Relaxed structures: Cs3PS3

A uniaxial stress strained Cs3PS3 along [1-100]. Positive strain is tensile. Indices refer to the conventional cell of the ordered crystal (R3m). The atoms and the rest of the lattice relaxed, so that the only stress is the imposed one.

Cs3PS3 (R3m), relaxed in LDA (GPAW):
{"group": "R3m", "cell": {"a": 10.358, "c": 6.871}, "sites": [["Cs", "9b", 0.0703, 0.5351, 0.6652], ["P", "3a", 0, 0, 0.6173], ["S", "9b", 0.1087, 0.2175, 0.4988]]}

Cs3PS3 (R3m), relaxed in TM (VASP):
{"group": "R3m", "cell": {"a": 10.581, "c": 7.028}, "sites": [["Cs", "9b", 0.071, 0.5355, 0.665], ["P", "3a", 0, 0, 0.6161], ["S", "9b", 0.1066, 0.2133, 0.4995]]}

Cs3PS3 (R3m), relaxed in BLYP (SIESTA) (doubtful: it relaxed to a cell whose proportions differ from the given one's by over 8%):
{"group": "R3m", "cell": {"a": 11.83, "c": 6.979}, "sites": [["Cs", "9b", 0.0519, 0.526, 0.6685], ["P", "3a", 0, 0, 0.617], ["S", "9b", 0.0996, 0.1992, 0.4956]]}

Cs3PS3 (R3m), -1.5% uniaxial strain along [1-100], relaxed in r2SCAN (our DFT code):
{"group": "Cm", "cell": {"a": 7.802, "b": 10.942, "c": 6.609, "beta": 122.21}, "sites": [["Cs", "2a", 0.3683, 0.5, 0.2657], ["Cs", "4b", 0.0682, 0.2013, 0.8701], ["P", "2a", 0.3853, 0, 0.3836], ["S", "2a", 0.3934, 0, 0.7093], ["S", "4b", 0.0536, 0.3447, 0.3958]]}

Cs3PS3 (R3m), -1.5% uniaxial strain along [1-100], relaxed in PBEsol (our DFT code):
{"group": "Cm", "cell": {"a": 7.668, "b": 10.747, "c": 6.492, "beta": 122.15}, "sites": [["Cs", "2a", 0.3684, 0.5, 0.2672], ["Cs", "4b", 0.0683, 0.2021, 0.8699], ["P", "2a", 0.3831, 0, 0.3814], ["S", "2a", 0.3925, 0, 0.7137], ["S", "4b", 0.0549, 0.3421, 0.3942]]}

Cs3PS3 (R3m), -1.5% uniaxial strain along [1-100], relaxed in LDA (GPAW):
{"group": "Cm", "cell": {"a": 7.493, "b": 10.406, "c": 6.307, "beta": 120.84}, "sites": [["Cs", "2a", 0.3705, 0.5, 0.261], ["Cs", "4b", 0.0666, 0.1979, 0.8717], ["P", "2a", 0.3835, 0, 0.3822], ["S", "2a", 0.3899, 0, 0.7208], ["S", "4b", 0.0567, 0.3375, 0.3916]]}

Cs3PS3 (R3m), -1.5% uniaxial strain along [1-100], relaxed in TM (VASP):
{"group": "Cm", "cell": {"a": 7.659, "b": 10.627, "c": 6.445, "beta": 120.79}, "sites": [["Cs", "2a", 0.371, 0.5, 0.2607], ["Cs", "4b", 0.067, 0.1973, 0.8722], ["P", "2a", 0.3846, 0, 0.3833], ["S", "2a", 0.3911, 0, 0.7157], ["S", "4b", 0.055, 0.3406, 0.3932]]}

Cs3PS3 (R3m), -1.5% uniaxial strain along [1-100], relaxed in HSE06 (VASP):
{"group": "Cm", "cell": {"a": 7.886, "b": 11.186, "c": 6.721, "beta": 123.85}, "sites": [["Cs", "2a", 0.3662, 0.5, 0.2715], ["Cs", "4b", 0.0682, 0.2057, 0.8678], ["P", "2a", 0.385, 0, 0.3824], ["S", "2a", 0.3975, 0, 0.7034], ["S", "4b", 0.0527, 0.3492, 0.3988]]}

Cs3PS3 (R3m), -1.5% uniaxial strain along [1-100], relaxed in BLYP (SIESTA) (doubtful: it relaxed to a cell whose proportions differ from the given one's by over 8%):
{"group": "Cm", "cell": {"a": 8.287, "b": 11.942, "c": 6.988, "beta": 125.72}, "sites": [["Cs", "2a", 0.42, 0, 0.2802], ["Cs", "4b", 0.2996, 0.2852, 0.8637], ["P", "2a", 0.4921, 0.5, 0.3776], ["S", "2a", 0.298, 0, 0.7005], ["S", "4b", 0.3454, 0.3513, 0.4024]]}

Cs3PS3 (R3m), -0.75% uniaxial strain along [1-100], relaxed in r2SCAN (our DFT code):
{"group": "Cm", "cell": {"a": 7.822, "b": 10.915, "c": 6.661, "beta": 122.58}, "sites": [["Cs", "2a", 0.3681, 0.5, 0.2676], ["Cs", "4b", 0.0683, 0.201, 0.8689], ["P", "2a", 0.3849, 0, 0.3841], ["S", "2a", 0.395, 0, 0.7087], ["S", "4b", 0.0529, 0.3444, 0.3961]]}

Cs3PS3 (R3m), -0.75% uniaxial strain along [1-100], relaxed in PBEsol (our DFT code):
{"group": "Cm", "cell": {"a": 7.687, "b": 10.722, "c": 6.544, "beta": 122.52}, "sites": [["Cs", "2a", 0.3681, 0.5, 0.2689], ["Cs", "4b", 0.0686, 0.2017, 0.8687], ["P", "2a", 0.3827, 0, 0.3819], ["S", "2a", 0.3939, 0, 0.7129], ["S", "4b", 0.0543, 0.3418, 0.3947]]}

Cs3PS3 (R3m), -0.75% uniaxial strain along [1-100], relaxed in LDA (GPAW):
{"group": "Cm", "cell": {"a": 7.514, "b": 10.38, "c": 6.355, "beta": 121.22}, "sites": [["Cs", "2a", 0.3703, 0.5, 0.2629], ["Cs", "4b", 0.0668, 0.1976, 0.8708], ["P", "2a", 0.3831, 0, 0.3824], ["S", "2a", 0.3912, 0, 0.7197], ["S", "4b", 0.0561, 0.3372, 0.3919]]}

Cs3PS3 (R3m), -0.75% uniaxial strain along [1-100], relaxed in TM (VASP):
{"group": "Cm", "cell": {"a": 7.68, "b": 10.601, "c": 6.494, "beta": 121.16}, "sites": [["Cs", "2a", 0.3708, 0.5, 0.2624], ["Cs", "4b", 0.0671, 0.197, 0.8714], ["P", "2a", 0.3842, 0, 0.3836], ["S", "2a", 0.3925, 0, 0.7147], ["S", "4b", 0.0544, 0.3403, 0.3935]]}

Cs3PS3 (R3m), -0.75% uniaxial strain along [1-100], relaxed in HSE06 (VASP):
{"group": "Cm", "cell": {"a": 7.9, "b": 11.158, "c": 6.779, "beta": 124.2}, "sites": [["Cs", "2a", 0.3655, 0.5, 0.2727], ["Cs", "4b", 0.0689, 0.2049, 0.8663], ["P", "2a", 0.3844, 0, 0.3833], ["S", "2a", 0.3988, 0, 0.703], ["S", "4b", 0.052, 0.349, 0.3995]]}

Cs3PS3 (R3m), -0.75% uniaxial strain along [1-100], relaxed in BLYP (SIESTA) (doubtful: it relaxed to a cell whose proportions differ from the given one's by over 8%):
{"group": "Cm", "cell": {"a": 8.259, "b": 11.865, "c": 6.988, "beta": 124.8}, "sites": [["Cs", "2a", 0.4207, 0, 0.2792], ["Cs", "4b", 0.2922, 0.2879, 0.8593], ["P", "2a", 0.4977, 0.5, 0.3816], ["S", "2a", 0.2995, 0, 0.7032], ["S", "4b", 0.3489, 0.3509, 0.4039]]}

Cs3PS3 (R3m), +0.75% uniaxial strain along [1-100], relaxed in r2SCAN (our DFT code):
{"group": "Cm", "cell": {"a": 7.859, "b": 10.876, "c": 6.765, "beta": 123.31}, "sites": [["Cs", "2a", 0.3674, 0.5, 0.2707], ["Cs", "4b", 0.0689, 0.2003, 0.8666], ["P", "2a", 0.384, 0, 0.385], ["S", "2a", 0.3979, 0, 0.7075], ["S", "4b", 0.0516, 0.344, 0.397]]}

Cs3PS3 (R3m), +0.75% uniaxial strain along [1-100], relaxed in PBEsol (our DFT code):
{"group": "Cm", "cell": {"a": 7.724, "b": 10.685, "c": 6.645, "beta": 123.25}, "sites": [["Cs", "2a", 0.3671, 0.5, 0.2717], ["Cs", "4b", 0.0695, 0.201, 0.8665], ["P", "2a", 0.3818, 0, 0.3827], ["S", "2a", 0.3964, 0, 0.7113], ["S", "4b", 0.0531, 0.3414, 0.3959]]}

Cs3PS3 (R3m), +0.75% uniaxial strain along [1-100], relaxed in LDA (GPAW):
{"group": "Cm", "cell": {"a": 7.552, "b": 10.338, "c": 6.452, "beta": 121.96}, "sites": [["Cs", "2a", 0.3695, 0.5, 0.2661], ["Cs", "4b", 0.0676, 0.1971, 0.869], ["P", "2a", 0.3823, 0, 0.383], ["S", "2a", 0.3936, 0, 0.7176], ["S", "4b", 0.055, 0.3367, 0.3929]]}

Cs3PS3 (R3m), +0.75% uniaxial strain along [1-100], relaxed in TM (VASP):
{"group": "Cm", "cell": {"a": 7.719, "b": 10.562, "c": 6.593, "beta": 121.9}, "sites": [["Cs", "2a", 0.3703, 0.5, 0.2656], ["Cs", "4b", 0.0676, 0.1964, 0.8696], ["P", "2a", 0.3835, 0, 0.3842], ["S", "2a", 0.3952, 0, 0.7128], ["S", "4b", 0.0532, 0.3398, 0.3943]]}

Cs3PS3 (R3m), +0.75% uniaxial strain along [1-100], relaxed in HSE06 (VASP):
{"group": "Cm", "cell": {"a": 7.933, "b": 11.118, "c": 6.888, "beta": 124.9}, "sites": [["Cs", "2a", 0.3641, 0.5, 0.275], ["Cs", "4b", 0.0702, 0.204, 0.8634], ["P", "2a", 0.3833, 0, 0.3847], ["S", "2a", 0.4013, 0, 0.7022], ["S", "4b", 0.0506, 0.3486, 0.4009]]}

Cs3PS3 (R3m), +0.75% uniaxial strain along [1-100], relaxed in BLYP (SIESTA) (doubtful: it relaxed to a cell whose proportions differ from the given one's by over 8%):
{"group": "Cm", "cell": {"a": 8.248, "b": 11.789, "c": 6.969, "beta": 123.43}, "sites": [["Cs", "2a", 0.4238, 0, 0.2788], ["Cs", "4b", 0.2826, 0.2907, 0.854], ["P", "2a", 0.0044, 0, 0.3858], ["S", "2a", 0.2994, 0, 0.705], ["S", "4b", 0.3536, 0.3505, 0.4064]]}

Cs3PS3 (R3m), +1.5% uniaxial strain along [1-100], relaxed in r2SCAN (our DFT code):
{"group": "Cm", "cell": {"a": 7.876, "b": 10.857, "c": 6.817, "beta": 123.67}, "sites": [["Cs", "2a", 0.3668, 0.5, 0.272], ["Cs", "4b", 0.0695, 0.1999, 0.8654], ["P", "2a", 0.3835, 0, 0.3855], ["S", "2a", 0.3992, 0, 0.7069], ["S", "4b", 0.051, 0.3438, 0.3977]]}

Cs3PS3 (R3m), +1.5% uniaxial strain along [1-100], relaxed in PBEsol (our DFT code):
{"group": "Cm", "cell": {"a": 7.739, "b": 10.667, "c": 6.697, "beta": 123.6}, "sites": [["Cs", "2a", 0.3663, 0.5, 0.2728], ["Cs", "4b", 0.0702, 0.2005, 0.8652], ["P", "2a", 0.3813, 0, 0.3833], ["S", "2a", 0.3974, 0, 0.7106], ["S", "4b", 0.0525, 0.3412, 0.3967]]}

Cs3PS3 (R3m), +1.5% uniaxial strain along [1-100], relaxed in LDA (GPAW):
{"group": "Cm", "cell": {"a": 7.57, "b": 10.322, "c": 6.5, "beta": 122.33}, "sites": [["Cs", "2a", 0.3688, 0.5, 0.2675], ["Cs", "4b", 0.0682, 0.1967, 0.8679], ["P", "2a", 0.3818, 0, 0.3833], ["S", "2a", 0.3946, 0, 0.7167], ["S", "4b", 0.0544, 0.3365, 0.3936]]}

Cs3PS3 (R3m), +1.5% uniaxial strain along [1-100], relaxed in TM (VASP):
{"group": "Cm", "cell": {"a": 7.737, "b": 10.545, "c": 6.642, "beta": 122.27}, "sites": [["Cs", "2a", 0.3698, 0.5, 0.267], ["Cs", "4b", 0.0679, 0.1961, 0.8687], ["P", "2a", 0.383, 0, 0.3845], ["S", "2a", 0.3964, 0, 0.7119], ["S", "4b", 0.0527, 0.3397, 0.3948]]}

Cs3PS3 (R3m), +1.5% uniaxial strain along [1-100], relaxed in HSE06 (VASP):
{"group": "Cm", "cell": {"a": 7.944, "b": 11.095, "c": 6.907, "beta": 124.76}, "sites": [["Cs", "2a", 0.4127, 0, 0.2756], ["Cs", "4b", 0.2903, 0.2967, 0.8617], ["P", "2a", 0.0032, 0, 0.3858], ["S", "2a", 0.2997, 0, 0.702], ["S", "4b", 0.352, 0.3485, 0.4019]]}

Cs3PS3 (R3m), +1.5% uniaxial strain along [1-100], relaxed in BLYP (SIESTA) (doubtful: it relaxed to a cell whose proportions differ from the given one's by over 8%):
{"group": "Cm", "cell": {"a": 8.226, "b": 11.751, "c": 6.96, "beta": 122.57}, "sites": [["Cs", "2a", 0.4256, 0, 0.2779], ["Cs", "4b", 0.2756, 0.2926, 0.8505], ["P", "2a", 0.009, 0, 0.3887], ["S", "2a", 0.3005, 0, 0.7066], ["S", "4b", 0.3568, 0.3503, 0.4081]]}

Cs3PS3 (R3m), +1.5% uniaxial strain along [1-100], other dimensions held, relaxed in r2SCAN (our DFT code):
{"group": "Cm", "cell": {"a": 7.917, "b": 10.897, "c": 6.801, "beta": 123.64}, "sites": [["Cs", "2a", 0.3673, 0.5, 0.2725], ["Cs", "4b", 0.0688, 0.201, 0.8662], ["P", "2a", 0.3842, 0, 0.3847], ["S", "2a", 0.3988, 0, 0.7061], ["S", "4b", 0.0513, 0.3444, 0.3974]]}

Cs3PS3 (R3m), +1.5% uniaxial strain along [1-100], other dimensions held, relaxed in PBEsol (our DFT code):
{"group": "Cm", "cell": {"a": 7.78, "b": 10.703, "c": 6.681, "beta": 123.57}, "sites": [["Cs", "2a", 0.3669, 0.5, 0.2734], ["Cs", "4b", 0.0695, 0.2016, 0.866], ["P", "2a", 0.382, 0, 0.3825], ["S", "2a", 0.3972, 0, 0.7099], ["S", "4b", 0.0527, 0.3417, 0.3964]]}

Cs3PS3 (R3m), +1.5% uniaxial strain along [1-100], other dimensions held, relaxed in LDA (GPAW):
{"group": "Cm", "cell": {"a": 7.604, "b": 10.358, "c": 6.487, "beta": 122.29}, "sites": [["Cs", "2a", 0.3692, 0.5, 0.2679], ["Cs", "4b", 0.068, 0.1976, 0.8684], ["P", "2a", 0.3822, 0, 0.3828], ["S", "2a", 0.3942, 0, 0.7162], ["S", "4b", 0.0545, 0.3371, 0.3934]]}

Cs3PS3 (R3m), +1.5% uniaxial strain along [1-100], other dimensions held, relaxed in TM (VASP):
{"group": "Cm", "cell": {"a": 7.772, "b": 10.582, "c": 6.629, "beta": 122.23}, "sites": [["Cs", "2a", 0.3702, 0.5, 0.2669], ["Cs", "4b", 0.0676, 0.1968, 0.8692], ["P", "2a", 0.3835, 0, 0.384], ["S", "2a", 0.396, 0, 0.7116], ["S", "4b", 0.0528, 0.3402, 0.3947]]}

Cs3PS3 (R3m), +1.5% uniaxial strain along [1-100], other dimensions held, relaxed in HSE06 (VASP):
{"group": "Cm", "cell": {"a": 7.996, "b": 11.138, "c": 6.924, "beta": 125.22}, "sites": [["Cs", "2a", 0.3645, 0.5, 0.2767], ["Cs", "4b", 0.0695, 0.2047, 0.8632], ["P", "2a", 0.3838, 0, 0.3843], ["S", "2a", 0.4023, 0, 0.7007], ["S", "4b", 0.0504, 0.3489, 0.4012]]}

Cs3PS3 (R3m), +1.5% uniaxial strain along [1-100], other dimensions held, relaxed in BLYP (SIESTA) (doubtful: it relaxed to a cell whose proportions differ from the given one's by over 8%):
{"group": "Cm", "cell": {"a": 8.351, "b": 11.834, "c": 6.977, "beta": 123.85}, "sites": [["Cs", "2a", 0.4255, 0, 0.2819], ["Cs", "4b", 0.2867, 0.2884, 0.8552], ["P", "2a", 0.0006, 0, 0.3837], ["S", "2a", 0.2951, 0, 0.7022], ["S", "4b", 0.3527, 0.3508, 0.4061]]}
